Relaxed crystal structures

ThZn2 (P6/mmm), relaxed in PBE:
{"group": "P6/mmm", "cell": {"a": 4.573, "c": 3.581}, "sites": [["Th", "1a", 0, 0, 0], ["Zn", "2d", "1/3", "2/3", 0.5]]}

BaSi2 (P6/mmm), relaxed in PBE:
{"group": "P6/mmm", "cell": {"a": 4.158, "c": 5.066}, "sites": [["Ba", "1a", 0, 0, 0], ["Si", "2d", "1/3", "2/3", 0.5]]}

LaCu2 (P6/mmm), relaxed in PBE:
{"group": "P6/mmm", "cell": {"a": 4.343, "c": 3.855}, "sites": [["La", "1a", 0, 0, 0], ["Cu", "2d", "1/3", "2/3", 0.5]]}

RaAu2 (P6/mmm), relaxed in PBE:
{"group": "P6/mmm", "cell": {"a": 4.917, "c": 4.407}, "sites": [["Ra", "1a", 0, 0, 0], ["Au", "2d", "1/3", "2/3", 0.5]]}

Li2Ir (P6/mmm), relaxed in PBE:
{"group": "P6/mmm", "cell": {"a": 4.354, "c": 2.449}, "sites": [["Ir", "1a", 0, 0, 0], ["Li", "2d", "1/3", "2/3", 0.5]]}

SrCu2 (P6/mmm), relaxed in PBE:
{"group": "P6/mmm", "cell": {"a": 4.301, "c": 4.232}, "sites": [["Sr", "1a", 0, 0, 0], ["Cu", "2d", "1/3", "2/3", 0.5]]}

CsPt2 (P6/mmm), relaxed in PBE:
{"group": "P6/mmm", "cell": {"a": 4.338, "c": 5.752}, "sites": [["Cs", "1a", 0, 0, 0], ["Pt", "2d", "1/3", "2/3", 0.5]]}
